Relaxed crystal structures

LaDyO3 (Pnma), relaxed in r2SCAN+rVV10:
{"group": "Pnma", "cell": {"a": 6.079, "b": 8.482, "c": 5.871}, "sites": [["La", "4c", 0.0498, 0.25, 0.4848], ["Dy", "4a", 0, 0, 0], ["O", "4c", 0.4409, 0.25, 0.6295], ["O", "8d", 0.1929, 0.5685, 0.6908]]}

Dy2O2IBr (P4mm), relaxed in r2SCAN+rVV10:
{"group": "P4mm", "cell": {"a": 3.867, "c": 8.749}, "sites": [["Dy", "1a", 0, 0, 0], ["Dy", "1b", 0.5, 0.5, 0.2534], ["O", "2c", 0.5, 0, 0.1272], ["I", "1a", 0, 0, 0.4708], ["Br", "1b", 0.5, 0.5, 0.8149]]}

DyTiSbO6 (P312), relaxed in r2SCAN+rVV10:
{"group": "P312", "cell": {"a": 5.163, "c": 4.829}, "sites": [["Dy", "1a", 0, 0, 0], ["Ti", "1d", "1/3", "2/3", 0.5], ["Sb", "1f", "2/3", "1/3", 0.5], ["O", "6l", 0.0025, 0.3629, 0.2768]]}

Dy3SbO3 (C2/m), relaxed in r2SCAN0:
{"group": "C2/m", "cell": {"a": 12.997, "b": 3.844, "c": 11.633, "beta": 118.54}, "sites": [["Dy", "4i", 0.1205, 0, 0.4415], ["Dy", "4i", 0.129, 0, 0.9003], ["Dy", "4i", 0.344, 0, 0.7931], ["Sb", "4i", 0.3801, 0, 0.3184], ["O", "4i", 0.063, 0, 0.1946], ["O", "4i", 0.3106, 0, 0.5907], ["O", "4i", 0.3375, 0, 0.9864]]}

DySnO3Cl (C2/m), relaxed in r2SCAN+rVV10:
{"group": "C2/m", "cell": {"a": 10.28, "b": 3.988, "c": 9.839, "beta": 108.47}, "sites": [["Dy", "4i", 0.2186, 0, 0.1952], ["Sn", "4i", 0.383, 0, 0.5711], ["O", "4i", 0.1703, 0, 0.4307], ["O", "4i", 0.3461, 0, 0.7597], ["O", "4i", 0.4113, 0, 0.3719], ["Cl", "4i", 0.1125, 0, 0.9002]]}
